Relaxed structures: amorphous SiO2/HfO2 with an oxide layer of 75% Dy and 25% V

Each slab has the added oxide between SiO2 below and HfO2 above. Learned potentials melted, quenched and relaxed it. DFT then relaxed only its middle, for up to 12 steps.

A slab (Dy6Hf24O110Si24V2), relaxed in r2SCAN:
166
Lattice="10.5 0 0 0 10.5 0 0 0 30" pbc="T T F"
O 2.996 5.014 5.298
O 5.246 6.572 5.638
O 5.366 3.873 5.699
Si 4.455 5.193 6.001
O 7.318 8.254 6.233
O 0.257 4.085 6.262
O 7.016 1.911 6.437
Si 1.819 4.564 6.365
O 10.146 8.079 6.587
Si 5.887 7.631 6.723
O 3.101 0.407 6.819
O 2.465 3.141 6.886
Si 5.922 2.995 6.959
O 1.563 6.036 7.029
O 4.772 8.794 6.976
Si 8.675 8.676 7.071
O 8.685 10.321 7.12
O 2.119 8.527 7.405
Si 8.118 1.306 7.471
Si 0.922 7.451 7.468
Si 3.167 1.871 7.567
O 9.255 2.443 7.582
Si 3.418 9.474 7.552
O 4.739 2.2 7.715
Si 10.026 3.853 7.716
O 4.248 5.209 7.659
O 6.521 4.073 8.05
O 9.201 5.213 8.116
O 6.17 6.789 8.097
O 8.483 7.932 8.496
Si 5.619 5.339 8.569
O 7.323 1.287 8.886
O 0.644 3.569 8.87
O 2.486 1.594 9.022
Si 9.276 6.598 9.015
O 0.328 7.123 8.961
O 3.622 9.763 9.155
Si 3.453 0.662 9.99
Si 6.438 0.914 10.192
O 4.878 1.395 10.171
O 5.85 5.353 10.196
O 8.462 6.168 10.337
Si 0.453 3.524 10.478
O 6.422 9.873 10.555
O 9.497 2.889 10.802
O 0.551 5.069 10.981
Si 7.17 5.608 11.134
O 7.092 1.834 11.361
O 1.593 2.803 11.362
O 2.793 0.528 11.479
O 9.146 9.241 11.755
Si 8.274 2.773 11.873
O 7.675 4.327 12.032
Dy 7.049 8.9 12.29
Si 2.109 1.682 12.401
O 6.986 6.656 12.353
Si 0.619 5.527 12.518
O 10.22 6.895 12.628
O 2.131 5.66 13.027
Si 9.779 8.464 12.969
O 0.809 1.133 13.212
O 8.715 2.239 13.297
O 3.088 2.314 13.545
O 10.207 4.578 13.463
O 0.477 9.122 13.818
Hf 8.491 5.957 13.925
O 8.509 8.154 13.947
O 4.278 6.695 14.123
O 5.883 8.962 14.217
Si 0.527 0.101 14.45
Si 2.91 5.912 14.436
Hf 9.798 2.908 14.823
Si 2.79 2.96 15.034
V 5.538 7.542 15.035
O 8.329 4.296 15.125
O 3.343 4.487 15.092
O 9.733 0.673 15.234
O 6.998 6.527 15.224
O 1.216 3.004 15.304
O 1.975 6.876 15.337
O 1.868 0.091 15.369
O 9.761 6.605 15.403
O 3.483 2.051 16.237
Si 0.628 6.975 16.224
O 5.229 7.824 16.603
V 2.764 0.478 16.799
Dy 8.283 7.636 16.85
O 9.444 2.643 16.921
O 0.273 8.455 16.875
O 3.753 9.713 16.948
Dy 8.152 0.83 17.002
O 6.559 2.424 17.109
Dy 7.887 4.192 17.239
O 0.623 5.798 17.296
O 7.276 9.43 17.265
O 1.512 0.475 18.038
O 7.11 6.181 18.01
Dy 5.498 9.334 18.564
O 9.518 0.291 18.793
O 4.186 0.789 18.779
Hf 5.481 2.361 18.811
Dy 0.279 2.382 18.871
O 4.363 4.137 18.899
O 9.466 4.339 18.941
O 9.507 7.561 18.917
Hf 0.483 9.16 18.884
O 1.618 4.068 19.021
O 1.68 7.522 19.031
O 4.578 7.404 19.144
O 6.897 0.982 19.311
Hf 0.592 5.778 19.271
O 6.844 3.797 19.431
Hf 5.649 5.693 19.376
O 7.203 9.072 20.197
O 1.923 9.533 20.331
Hf 8.367 0.32 20.471
O 1.905 2.133 20.548
Hf 3.017 3.991 20.499
Hf 3.112 7.621 20.509
Hf 3.188 0.597 20.566
Hf 8.399 4.226 20.597
Hf 8.397 7.566 20.583
O 7.175 5.961 20.735
O 9.303 2.28 20.784
O 2.026 5.806 20.791
O 4.536 2.328 20.942
O 9.757 5.812 21.014
O 4.403 9.35 20.977
O 9.74 9.257 20.951
O 4.486 5.695 21.059
O 8.553 0.556 22.644
O 8.554 4.034 22.645
O 3.315 7.545 22.65
O 8.566 7.545 22.64
O 3.302 0.556 22.655
O 3.303 4.035 22.653
O 5.831 0.547 22.849
O 5.832 4.04 22.849
O 0.594 7.543 22.841
O 5.842 7.544 22.837
O 0.583 0.547 22.85
O 0.583 4.04 22.851
Hf 4.715 2.294 23.14
Hf 9.966 2.293 23.134
Hf 4.727 5.793 23.131
Hf 9.979 5.791 23.127
Hf 4.726 9.294 23.133
Hf 9.979 9.294 23.125
Hf 2.057 0.544 24.241
Hf 7.31 0.545 24.233
Hf 2.058 4.04 24.24
Hf 7.31 4.04 24.233
Hf 2.064 7.542 24.234
Hf 7.316 7.543 24.225
O 3.353 2.296 24.622
O 8.603 2.295 24.613
O 3.361 5.792 24.604
O 8.611 5.792 24.596
O 3.36 9.296 24.605
O 8.611 9.296 24.594
O 0.909 2.293 24.663
O 6.161 2.295 24.662
O 0.92 5.796 24.658
O 6.171 5.798 24.654
O 0.919 9.29 24.657
O 6.172 9.291 24.655

A slab (Dy6Hf24O110Si24V2), relaxed in r2SCAN:
166
Lattice="10.5 0 0 0 10.5 0 0 0 30" pbc="T T F"
O 10.183 8.895 5.496
O 0.717 1.18 5.719
O 10.373 3.712 5.845
O 9.416 6.224 5.767
O 7.665 4.291 6.117
O 4.187 0.811 6.214
Si 0.645 10.102 6.191
O 5.076 3.48 6.259
Si 9.2 7.764 6.262
O 7.568 8.087 6.316
O 2.205 9.547 6.347
O 2.51 2.918 6.396
Si 9.216 4.729 6.421
Si 0.905 2.618 6.522
O 4.89 8.663 6.669
Si 3.995 2.358 6.788
O 5.842 6.102 6.826
Si 6.223 4.49 6.865
Si 3.746 9.859 6.888
Si 6.169 7.696 7.125
O 10.27 10.38 7.524
O 9.73 7.758 7.797
O 0.59 2.769 8.142
O 9.373 4.705 8.051
O 4.166 2.169 8.408
O 6.368 3.982 8.393
Si 9.988 9.17 8.538
O 3.679 10.112 8.508
O 6.127 0.39 8.69
O 6.428 7.874 8.748
O 8.367 1.746 9.018
Si 10.389 3.931 9.064
Si 4.596 0.791 9.171
O 0.977 9.071 9.159
O 8.571 9.499 9.215
Si 7.623 0.342 9.403
O 0.984 4.945 9.672
Si 6.161 4.373 9.946
Si 6.225 7.361 10.285
O 9.559 3.41 10.369
O 6.871 5.823 10.386
O 4.646 4.406 10.502
Si 8.318 2.289 10.638
Si 1.602 9.441 10.584
O 1.675 0.559 10.707
O 4.445 0.921 10.731
O 2.044 7.034 10.729
O 4.705 7.17 10.761
O 7.06 3.39 10.865
O 7.64 0.764 10.998
O 2.672 2.757 11.015
Si 1.163 5.711 11.099
O 3.119 9.158 11.085
Si 2.977 1.225 11.376
O 6.98 8.294 11.373
Si 3.35 7.616 11.547
Si 3.502 3.998 11.59
O 0.544 8.877 11.661
O 10.294 5.808 11.914
O 2.352 5.022 11.993
Dy 8.348 4.954 12.314
O 8.779 2.467 12.388
O 3.323 1.04 12.95
Si 7.506 8.285 12.931
O 4.181 3.587 12.999
O 8.899 9.103 12.991
O 0.31 0.52 13.066
O 3.345 7.471 13.134
Si 10.477 9.373 13.051
O 7.632 6.756 13.437
V 9.663 1.677 13.645
Si 3.982 2.223 13.856
O 7.217 4.217 14.037
O 6.59 8.946 14.112
O 5.58 1.973 14.248
O 0.654 8.791 14.383
O 8.84 0.662 14.749
O 10.194 2.861 14.692
Si 6.404 3.274 14.988
O 2.99 2.307 15.097
Dy 2.602 7.7 15.134
Dy 6.707 0.188 15.479
Dy 6.653 7.2 15.702
O 7.314 2.332 16.003
O 5.371 3.928 16.057
O 1.034 6.306 16.097
O 4.57 7.721 16.074
O 9.035 7.387 16.181
Dy 10.306 9.547 16.333
O 4.717 0.706 16.495
O 0.593 1.168 16.622
Hf 9.368 2.257 16.609
O 9.142 4.568 16.556
Hf 2.623 1.152 16.66
V 9.985 6.073 16.709
O 2.127 9.505 16.651
O 6.839 9.037 16.923
O 8.707 0.389 17.318
Hf 5.289 2.581 17.592
Dy 4.634 9.238 17.728
O 3.25 2.606 17.884
O 9.831 2.934 18.405
O 7.077 6.047 18.37
O 10.361 8.83 18.432
O 6.289 0.836 18.539
O 6.996 3.283 18.465
O 10.013 6.055 18.485
O 3.089 0.305 18.683
O 3.086 7.994 18.767
Hf 7.696 9.834 18.809
Hf 8.432 4.541 18.927
Hf 1.628 9.457 19.083
O 5.97 8.701 19.371
O 4.893 3.034 19.669
Hf 3.252 1.902 20.026
O 8.356 8.294 20.047
Hf 6.638 6.983 20.059
Hf 6.659 2.023 20.213
Hf 10.295 2.122 20.248
Hf 10.074 7.263 20.162
O 1.515 2.96 20.294
Hf 2.89 6.741 20.27
O 1.056 0.426 20.434
O 8.245 0.561 20.413
O 8.452 3.195 20.526
O 1.252 5.734 20.597
O 8.425 5.821 20.614
O 4.796 6.069 20.569
O 1.352 8.226 20.603
O 4.841 0.758 20.76
O 3.068 1.747 22.274
O 6.568 1.745 22.274
O 10.074 1.749 22.276
O 3.067 6.997 22.272
O 6.571 6.994 22.27
O 10.079 6.999 22.273
O 3.065 4.47 22.471
O 6.567 4.467 22.467
O 10.069 4.47 22.467
O 3.07 9.72 22.474
O 6.568 9.717 22.468
O 10.07 9.72 22.472
Hf 1.319 0.335 22.76
Hf 4.818 0.333 22.759
Hf 8.318 0.332 22.759
Hf 1.317 5.587 22.756
Hf 4.816 5.582 22.753
Hf 8.317 5.582 22.755
Hf 3.064 2.997 23.859
Hf 6.565 2.996 23.859
Hf 10.068 2.999 23.859
Hf 3.069 8.246 23.859
Hf 6.568 8.243 23.857
Hf 10.071 8.248 23.861
O 1.318 1.705 24.232
O 4.816 1.7 24.232
O 8.314 1.7 24.23
O 4.819 6.948 24.226
O 1.318 6.953 24.233
O 8.319 6.95 24.226
O 1.314 4.147 24.286
O 4.817 4.141 24.28
O 8.316 4.143 24.282
O 1.32 9.396 24.289
O 4.82 9.39 24.284
O 8.317 9.392 24.285

A slab (Dy6Hf24O110Si24V2), relaxed in r2SCAN:
166
Lattice="10.5 0 0 0 10.5 0 0 0 29" pbc="T T F"
O 1.71 0.561 5.093
O 2.025 3.406 5.22
O 8.828 3.955 5.531
O 2.77 6.049 5.483
O 9.518 6.581 5.473
O 4.935 7.755 5.596
O 2.35 8.626 5.601
O 10.242 9.147 5.567
Si 1.447 2 5.814
O 10.325 1.927 5.937
Si 1.227 9.735 5.936
O 7.623 1.511 6.041
Si 3.375 7.465 6.051
O 7.717 8.217 6.147
Si 2.111 4.739 6.197
Si 8.882 2.516 6.309
Si 9.522 5.212 6.315
Si 9.323 7.994 6.255
Si 6.15 8.318 6.567
O 0.576 4.932 6.695
O 5.924 9.937 6.66
Si 6.875 0.625 7.208
O 2.175 1.933 7.271
O 3.033 4.495 7.492
O 1.116 10.161 7.526
O 8.635 5.38 7.683
O 3.365 7.484 7.676
O 9.944 7.774 7.761
O 8.842 2.826 7.906
O 5.944 7.46 7.947
O 8.086 10.448 8.053
O 5.98 1.523 8.2
Si 1.67 0.915 8.423
Si 8.258 4.146 8.658
Si 4.543 7.228 8.766
O 6.67 3.954 8.881
Si 3.388 4.426 9.034
O 4.334 3.187 9.29
Si 10.195 7.987 9.341
O 0.623 1.741 9.443
Si 5.822 2.636 9.355
O 4.134 5.813 9.463
O 2.823 1.015 9.611
O 9.825 9.518 9.699
Si 8.365 10.198 9.662
O 4.626 8.428 9.83
O 2.105 3.89 9.886
O 1.213 7.678 9.866
O 8.933 4.37 10.103
O 7.162 9.198 10.157
Si 1.947 2.302 10.281
O 9.202 7.134 10.315
O 8.52 0.923 10.707
O 6.045 2.089 10.83
Si 5.916 8.437 10.808
O 6.043 6.842 11.22
Si 1.554 7.372 11.449
Si 8.606 4.401 11.674
O 1.754 5.837 11.778
O 2.143 2.371 11.895
O 2.899 8.149 11.905
O 6.999 4.465 12.001
Si 9.275 7.279 11.953
O 5.36 9.299 12.098
Si 8.85 1.395 12.233
O 9.135 3.013 12.275
Si 5.876 5.634 12.322
O 0.258 7.876 12.316
O 9.212 5.696 12.447
O 4.62 4.58 12.479
O 8.161 8.206 12.603
Si 3.855 9.06 12.796
O 10.234 0.781 12.852
Dy 5.632 2.377 12.861
Dy 2.489 4.438 13.046
O 7.559 1.119 13.184
O 3.048 10.43 13.174
Hf 1.478 1.353 13.588
O 6.143 6.36 13.739
Dy 6.778 8.75 14.105
O 4.385 8.479 14.209
O 0.854 3.232 14.257
O 3.365 2.158 14.696
O 6.677 3.154 14.672
O 5.604 0.322 14.839
O 3.056 5.722 14.827
O 1.282 0.27 15.28
Hf 7.195 1.344 15.45
O 8.031 7.16 15.409
O 8.181 10.016 15.414
Dy 3.523 10.121 15.41
Dy 6.629 5.17 15.454
O 0.567 5.807 15.83
O 9.363 1.902 15.894
Hf 10.457 3.606 16.01
O 10.308 8.37 15.987
V 2.302 6.412 16.116
V 9.535 6.908 16.134
O 2.482 8.041 16.08
Hf 9.99 10.437 16.12
O 8.719 4.816 16.327
O 4.791 4.304 16.396
Hf 3.491 2.692 16.644
O 1.673 3.294 16.928
O 6.549 1.506 17.325
O 3.32 0.732 17.361
O 3.091 5.998 17.692
O 6.49 6.217 17.724
O 9.418 6.813 17.844
O 9.988 0.087 18.075
Hf 4.967 4.873 18.317
O 9.722 3.481 18.401
Hf 8.36 5.022 18.409
O 4.351 3.019 18.593
O 6.763 3.91 18.883
O 1.735 8.917 18.982
O 4.416 8.702 19.074
O 7.828 8.86 19.146
Hf 6.213 1.951 19.189
Hf 3.022 10.488 19.178
Hf 9.942 1.72 19.3
Hf 2.813 7.268 19.371
Hf 6.365 7.717 19.363
Dy 9.978 8.32 19.398
O 1.277 0.999 19.837
O 8.086 1.265 19.834
O 4.734 0.773 19.896
O 4.631 6.184 19.853
O 8.014 6.277 19.906
O 1.072 6.489 19.859
O 2.877 2.293 21.495
O 6.377 2.3 21.501
O 9.87 2.297 21.49
O 2.885 7.541 21.491
O 6.392 7.548 21.495
O 9.876 7.543 21.486
O 2.882 5.014 21.691
O 6.381 5.021 21.698
O 9.88 5.014 21.687
O 2.884 10.266 21.683
O 6.382 10.27 21.69
O 9.878 10.269 21.68
Hf 1.129 0.881 21.969
Hf 4.632 0.884 21.981
Hf 8.13 0.888 21.975
Hf 1.131 6.127 21.973
Hf 4.632 6.132 21.98
Hf 8.134 6.136 21.977
Hf 2.877 3.543 23.083
Hf 6.379 3.55 23.087
Hf 9.877 3.544 23.079
Hf 2.883 8.795 23.073
Hf 6.387 8.798 23.079
Hf 9.882 8.797 23.069
O 1.122 2.247 23.444
O 1.131 7.5 23.439
O 4.637 7.501 23.45
O 4.625 2.25 23.457
O 8.13 2.255 23.453
O 1.129 4.691 23.507
O 4.626 4.693 23.511
O 8.131 4.698 23.508
O 8.141 7.504 23.452
O 1.133 9.941 23.494
O 4.632 9.941 23.503
O 8.134 9.948 23.501

A slab (Dy6Hf24O110Si24V2), relaxed in r2SCAN:
166
Lattice="10.5 0 0 0 10.5 0 0 0 30" pbc="T T F"
O 8.546 9.016 5.47
O 9.991 1.163 5.667
O 8.214 6.169 5.7
O 1.482 3.083 6.095
O 9.409 3.753 6.112
Si 7.879 7.685 6.233
Si 9.007 10.452 6.221
O 6.736 4.058 6.296
O 7.59 0.715 6.438
O 2.165 5.665 6.379
O 6.249 7.796 6.389
Si 10.462 2.546 6.456
Si 8.198 4.75 6.543
O 4.088 3.887 6.716
O 3.49 7.952 6.682
Si 2.477 4.132 6.863
O 5.176 10.099 6.905
Si 4.969 8.501 7.127
Si 5.566 3.624 7.344
Si 2.273 7.023 7.277
O 0.841 7.789 7.326
Si 6.334 0.602 7.457
O 9.816 9.944 7.546
O 5.664 2.043 7.657
O 8.616 7.689 7.671
O 10.492 2.224 8.039
Si 10.016 8.405 8.047
O 8.33 4.993 8.159
O 2.137 4.033 8.448
O 5.89 4.426 8.743
O 4.992 8.235 8.716
O 6.987 0.029 8.822
O 2.608 6.528 8.802
Si 7.31 4.896 9.423
Si 0.365 1.588 9.472
O 1.766 0.747 9.649
Si 2.39 5.15 9.582
O 10.312 8.452 9.611
O 9.701 0.58 9.932
O 7.641 6.369 10.123
Si 4.61 8.453 10.284
O 1.027 5.294 10.403
O 3.133 9.161 10.48
Si 7.031 10.299 10.451
O 3.561 4.808 10.603
Si 9.834 9.607 10.632
O 0.456 2.677 10.686
O 6.899 4.02 10.764
O 5.675 9.521 10.876
Si 2.116 10.303 10.942
O 9.214 4.652 11.047
O 8.278 9.365 10.991
Si 0.218 4.187 11.224
O 4.635 7.11 11.154
O 7.136 1.193 11.26
Si 8.566 6.135 11.469
O 0.675 9.803 11.594
Si 3.951 5.793 11.871
O 9.75 7.055 11.97
O 2.739 0.723 12.175
Si 6.607 4.466 12.299
O 5.093 4.921 12.636
O 7.532 5.752 12.673
Si 6.907 1.581 12.831
O 0.639 4.14 12.78
O 2.713 6.142 12.782
O 5.313 1.263 13.019
O 7.017 3.166 13.152
Si 3.863 0.807 13.383
Dy 0.643 6.401 13.484
Dy 0.946 2.166 13.65
O 7.903 0.832 13.813
O 3.953 9.899 14.136
O 3.134 1.989 14.297
O 1.969 8.172 14.396
O 10.001 8.222 14.505
O 0.316 0.241 14.653
O 9.642 5.548 14.983
Si 3.315 8.792 15.12
V 0.661 9.188 15.236
O 10.444 2.716 15.359
O 4.363 7.675 15.512
O 4.016 4.551 15.725
Dy 8.721 0.815 15.756
V 3.705 2.863 15.882
Dy 8.867 7.326 16.223
O 7.977 2.821 16.272
O 7.819 9.362 16.325
O 2.514 9.572 16.313
Hf 9.514 4.119 16.373
O 6.945 6.095 16.483
O 5.001 2.106 16.591
Hf 5.041 6.146 16.553
O 2.348 2.645 16.79
O 0.12 9.053 16.856
O 0.016 6.059 17.33
Dy 6.711 2.746 18.043
O 10.429 3.503 18.155
O 5.291 4.707 18.18
O 5.478 7.471 18.213
O 7.966 0.879 18.312
O 2.857 7.612 18.268
Dy 7.022 9.363 18.294
Hf 1.756 9.523 18.308
O 8.078 4.462 18.402
O 2.895 0.755 18.496
O 8.219 7.52 18.463
O 0.36 0.525 18.735
O 2.483 4.361 18.695
Hf 1.427 6.154 18.707
Hf 1.52 2.386 18.818
Hf 6.823 5.999 18.895
O 0.592 8.16 19.304
O 5.176 2.47 19.692
O 5.287 9.651 19.712
Hf 9.23 0.914 19.928
Hf 4.095 4.314 19.935
Hf 4.149 7.756 19.906
Hf 4.143 0.767 20.035
Hf 9.415 4.102 19.957
O 0.059 5.79 20.14
Hf 9.42 7.585 20.085
O 5.348 6.023 20.328
O 8.427 9.491 20.319
O 0.102 2.477 20.368
O 8.028 2.549 20.404
O 2.787 9.44 20.358
O 2.781 2.508 20.473
O 8.067 5.97 20.52
O 2.828 6.133 20.453
O 3.975 0.751 22.099
O 9.227 0.754 22.108
O 3.974 4.255 22.101
O 9.224 4.257 22.108
O 3.976 7.754 22.099
O 9.226 7.753 22.107
O 1.447 0.759 22.299
O 6.699 0.761 22.298
O 1.446 4.258 22.296
O 6.698 4.26 22.299
O 1.448 7.758 22.298
O 6.7 7.76 22.301
Hf 2.561 2.509 22.584
Hf 7.813 2.51 22.591
Hf 2.562 6.008 22.584
Hf 7.814 6.009 22.593
Hf 2.563 9.508 22.584
Hf 7.815 9.509 22.592
Hf 5.226 0.757 23.684
Hf 10.479 0.758 23.691
Hf 5.226 4.258 23.685
Hf 10.479 4.258 23.69
Hf 5.226 7.758 23.686
Hf 10.479 7.758 23.69
O 1.125 2.509 24.112
O 3.932 2.506 24.054
O 6.373 2.509 24.112
O 9.183 2.51 24.064
O 1.126 6.007 24.11
O 3.933 6.01 24.056
O 6.373 6.008 24.113
O 9.184 6.01 24.066
O 1.125 9.509 24.111
O 3.933 9.506 24.057
O 6.373 9.511 24.112
O 9.185 9.505 24.065

A slab (Dy6Hf24O110Si24V2), relaxed in r2SCAN:
166
Lattice="10.5 0 0 0 10.5 0 0 0 30" pbc="T T F"
O 1.194 2.421 5.415
O 9.444 0.815 5.774
O 3.773 2.955 5.84
O 1.853 4.984 5.797
O 1.628 7.661 5.892
O 5.391 8.342 6.049
Si 2.246 3.444 6.132
O 3.962 6.274 6.119
O 7.312 9.922 6.073
O 5.031 0.62 6.189
Si 0.433 1.247 6.236
O 1.341 10.381 6.193
O 9.752 8.802 6.363
Si 2.404 6.354 6.487
O 6.418 5.698 6.62
Si 0.856 8.887 6.631
Si 8.786 10.09 6.626
Si 4.861 2.137 6.747
Si 5.823 9.786 6.662
O 6.269 3.005 6.759
Si 5.295 6.881 6.762
Si 6.443 4.4 7.612
O 0.125 1.775 7.74
O 2.088 3.343 7.731
O 2.34 6.485 8.117
O 1.108 8.76 8.228
O 8.699 10.322 8.241
O 4.353 1.982 8.298
O 5.719 9.681 8.291
O 5.27 7.155 8.364
O 5.158 4.375 8.607
O 7.704 4.504 8.643
Si 0.986 2.712 8.72
Si 1.553 7.498 9.13
O 7.527 8.158 9.25
Si 5.941 8.342 9.22
O 0.121 3.906 9.367
Si 4.762 3.075 9.461
Si 9.034 4.501 9.615
Si 8.448 9.447 9.585
O 1.585 1.824 9.921
O 9.026 6.075 9.899
O 2.755 8.264 9.962
O 0.805 6.754 10.337
O 6.044 2.722 10.442
O 3.547 3.435 10.441
O 9.644 8.7 10.396
O 7.607 10.446 10.531
O 5.271 8.337 10.671
Si 9.802 7.126 10.844
O 8.506 3.76 10.983
Si 2.52 2.353 11.146
Si 3.737 8.024 11.216
O 3.475 1.15 11.642
Si 7.146 3.085 11.562
O 3.544 6.579 11.844
Si 7.281 0.218 12.082
O 1.739 3.206 12.223
O 7.613 1.777 12.369
O 9.523 6.766 12.37
O 3.506 9.145 12.387
O 5.752 10.48 12.492
Si 4.129 0.099 12.686
O 6.675 4.11 12.768
Dy 2.464 5.102 12.855
O 8.331 9.823 12.928
Dy 8.883 5.381 13.83
O 4.166 4.479 13.927
Si 5.692 4.165 14.131
O 3.88 0.615 14.183
O 0.665 5.208 14.326
V 8.944 9.811 14.605
O 6.58 5.44 14.78
O 10.342 9.013 15.036
O 5.804 2.838 15.054
O 9.35 3.505 15.115
O 1.757 2.766 15.159
O 8.913 0.814 15.336
V 0.532 3.883 15.454
O 7.82 8.845 15.464
Dy 3.564 1.755 15.816
O 8.677 6.194 15.901
O 3.804 9.035 16.064
Dy 7.624 2.353 16.243
Si 7.14 5.795 16.312
Dy 5.871 9.124 16.439
O 2.029 0.293 16.916
O 6.32 0.677 16.947
Dy 9.647 7.942 16.938
Si 2.511 9.218 16.947
O 0.78 4.372 17.046
O 6.441 7.07 17.014
O 1.444 7.991 16.982
O 6.945 4.375 17.063
O 8.153 8.893 18.459
O 7.917 2.334 18.563
O 2.704 2.396 18.57
O 10.345 6.446 18.621
O 2.861 9.18 18.61
O 5.554 9.285 18.747
O 0.172 2.254 18.795
O 5.404 2.391 18.843
O 0.236 9.401 18.8
O 2.478 5.794 18.857
O 7.878 5.828 18.909
Hf 1.438 0.654 18.984
Hf 6.591 0.702 18.98
Hf 1.476 3.993 18.978
O 5.361 5.782 18.996
Hf 1.49 7.556 19.127
Hf 6.697 4.122 19.161
Hf 6.726 7.471 19.192
O 8.153 0.5 20.302
Hf 4.022 2.338 20.312
Hf 9.283 2.276 20.256
Hf 9.321 5.888 20.308
Hf 4.128 9.298 20.312
Hf 9.32 9.295 20.271
O 2.903 0.548 20.382
Hf 3.949 5.781 20.366
O 2.88 4.001 20.546
O 8.184 3.997 20.546
O 0.201 4.195 20.587
O 2.944 7.621 20.592
O 5.419 0.566 20.715
O 8.155 7.615 20.672
O 0.173 0.596 20.753
O 5.405 4.035 20.817
O 0.225 7.615 20.801
O 5.442 7.651 20.791
O 4.288 2.341 22.433
O 9.539 2.342 22.431
O 4.287 5.844 22.431
O 9.537 5.844 22.43
O 4.287 9.342 22.43
O 9.537 9.345 22.429
O 1.566 2.335 22.627
O 6.816 2.337 22.628
O 1.566 5.834 22.627
O 6.816 5.834 22.629
O 1.566 9.335 22.627
O 6.816 9.335 22.626
Hf 0.452 0.585 22.916
Hf 5.703 0.585 22.915
Hf 0.453 4.085 22.915
Hf 5.703 4.087 22.916
Hf 0.453 7.585 22.913
Hf 5.703 7.585 22.915
Hf 3.039 2.334 24.017
Hf 8.29 2.336 24.017
Hf 3.038 5.835 24.016
Hf 8.289 5.835 24.015
Hf 3.039 9.334 24.015
Hf 8.289 9.335 24.016
O 1.894 0.584 24.441
O 4.334 0.587 24.387
O 7.144 0.585 24.44
O 9.584 0.59 24.389
O 1.893 4.084 24.441
O 4.334 4.089 24.388
O 7.144 4.085 24.444
O 9.584 4.091 24.385
O 1.893 7.584 24.439
O 4.334 7.59 24.388
O 7.144 7.585 24.441
O 9.585 7.59 24.386
